Relaxed crystal structures

In3Te2 (P-3m1), relaxed in r2SCAN+rVV10:
{"group": "P-3m1", "cell": {"a": 4.309, "c": 37.853}, "sites": [["In", "2d", "1/3", "2/3", 0.025], ["Te", "2c", 0, 0, 0.0736], ["In", "2d", "2/3", "1/3", 0.1224], ["In", "2d", "1/3", "2/3", 0.1726], ["Te", "2c", 0, 0, 0.2199], ["In", "2d", "2/3", "1/3", 0.2703], ["In", "2d", "1/3", "2/3", 0.3208], ["Te", "2c", 0, 0, 0.3649], ["In", "2d", "2/3", "1/3", 0.4215], ["Te", "2d", "1/3", "2/3", 0.4595]]}

In3Te2 (P-3m1), no spin, relaxed in r2SCAN+rVV10:
{"group": "P-3m1", "cell": {"a": 4.393, "c": 38.221}, "sites": [["In", "2d", "1/3", "2/3", 0.024], ["Te", "2c", 0, 0, 0.0711], ["In", "2d", "2/3", "1/3", 0.1184], ["In", "2d", "1/3", "2/3", 0.1666], ["Te", "2c", 0, 0, 0.213], ["In", "2d", "2/3", "1/3", 0.2609], ["In", "2d", "1/3", "2/3", 0.3094], ["Te", "2c", 0, 0, 0.3519], ["In", "2c", 0, 0, 0.4247], ["Te", "2d", "2/3", "1/3", 0.4593]]}

In3As2 (P-3m1), relaxed in r2SCAN+rVV10:
{"group": "P-3m1", "cell": {"a": 4.419, "c": 8.007}, "sites": [["In", "1a", 0, 0, 0], ["In", "2d", "1/3", "2/3", 0.2611], ["As", "2d", "2/3", "1/3", 0.3578]]}

In3Sb2 (P-3m1), relaxed in r2SCAN+rVV10:
{"group": "P-3m1", "cell": {"a": 4.003, "c": 10.057}, "sites": [["In", "1a", 0, 0, 0], ["In", "2d", "1/3", "2/3", 0.2004], ["Sb", "2d", "2/3", "1/3", 0.4018]]}

Ir2In3 (P-3m1), relaxed in r2SCAN+rVV10:
{"group": "P-3m1", "cell": {"a": 4.49, "c": 5.499}, "sites": [["In", "1a", 0, 0, 0], ["In", "2d", "1/3", "2/3", 0.6432], ["Ir", "2d", "1/3", "2/3", 0.1495]]}

Ru2In3 (I4/mmm), relaxed in r2SCAN+rVV10:
{"group": "I4/mmm", "cell": {"a": 3.292, "c": 16.077}, "sites": [["In", "2a", 0, 0, 0], ["In", "4e", 0, 0, 0.188], ["Ru", "4e", 0, 0, 0.4005]]}

Rh2In3 (I4/mmm), relaxed in r2SCAN+rVV10:
{"group": "I4/mmm", "cell": {"a": 3.326, "c": 15.915}, "sites": [["In", "2a", 0, 0, 0], ["In", "4e", 0, 0, 0.188], ["Rh", "4e", 0, 0, 0.4021]]}

In3Te2 (R-3m), relaxed in r2SCAN+rVV10:
{"group": "R-3m", "cell": {"a": 4.318, "c": 168.735}, "sites": [["In", "6c", 0, 0, 0.3389], ["Te", "6c", 0, 0, 0.0164], ["In", "6c", 0, 0, 0.694], ["In", "6c", 0, 0, 0.3719], ["Te", "6c", 0, 0, 0.0491], ["In", "6c", 0, 0, 0.727], ["In", "6c", 0, 0, 0.4048], ["Te", "6c", 0, 0, 0.0816], ["In", "6c", 0, 0, 0.76], ["Te", "6c", 0, 0, 0.4373], ["In", "6c", 0, 0, 0.1148], ["Te", "6c", 0, 0, 0.7922], ["In", "6c", 0, 0, 0.4701], ["In", "6c", 0, 0, 0.1487], ["Te", "6c", 0, 0, 0.8241]]}

In3Te2 (P-3m1), no spin, relaxed in r2SCAN+rVV10:
{"group": "P-3m1", "cell": {"a": 4.294, "c": 39.863}, "sites": [["In", "2d", "1/3", "2/3", 0.0238], ["Te", "2c", 0, 0, 0.0699], ["In", "2d", "2/3", "1/3", 0.1167], ["In", "2d", "1/3", "2/3", 0.1641], ["Te", "2c", 0, 0, 0.209], ["In", "2d", "2/3", "1/3", 0.2559], ["Te", "2d", "2/3", "1/3", 0.3306], ["In", "2c", 0, 0, 0.3714], ["In", "2d", "1/3", "2/3", 0.4246], ["Te", "2d", "2/3", "1/3", 0.4619]]}

In3Te2 (R-3m), relaxed in r2SCAN+rVV10:
{"group": "R-3m", "cell": {"a": 4.302, "c": 86.278}, "sites": [["In", "3a", 0, 0, 0], ["Te", "6c", 0, 0, 0.6891], ["In", "6c", 0, 0, 0.376], ["In", "6c", 0, 0, 0.0651], ["Te", "6c", 0, 0, 0.752], ["In", "6c", 0, 0, 0.4417], ["In", "6c", 0, 0, 0.1314], ["Te", "6c", 0, 0, 0.8151]]}

In3Te2 (R-3m), relaxed in r2SCAN+rVV10:
{"group": "R-3m", "cell": {"a": 4.331, "c": 223.145}, "sites": [["In", "6c", 0, 0, 0.6709], ["Te", "6c", 0, 0, 0.0125], ["In", "6c", 0, 0, 0.354], ["In", "6c", 0, 0, 0.6957], ["Te", "6c", 0, 0, 0.0373], ["In", "6c", 0, 0, 0.3788], ["In", "6c", 0, 0, 0.7206], ["Te", "6c", 0, 0, 0.062], ["In", "6c", 0, 0, 0.4037], ["In", "6c", 0, 0, 0.7455], ["Te", "6c", 0, 0, 0.0864], ["In", "6c", 0, 0, 0.4285], ["Te", "6c", 0, 0, 0.7702], ["In", "6c", 0, 0, 0.1115], ["Te", "6c", 0, 0, 0.453], ["In", "6c", 0, 0, 0.7944], ["Te", "6c", 0, 0, 0.1355], ["In", "6c", 0, 0, 0.4777], ["In", "6c", 0, 0, 0.8198], ["Te", "6c", 0, 0, 0.1597]]}
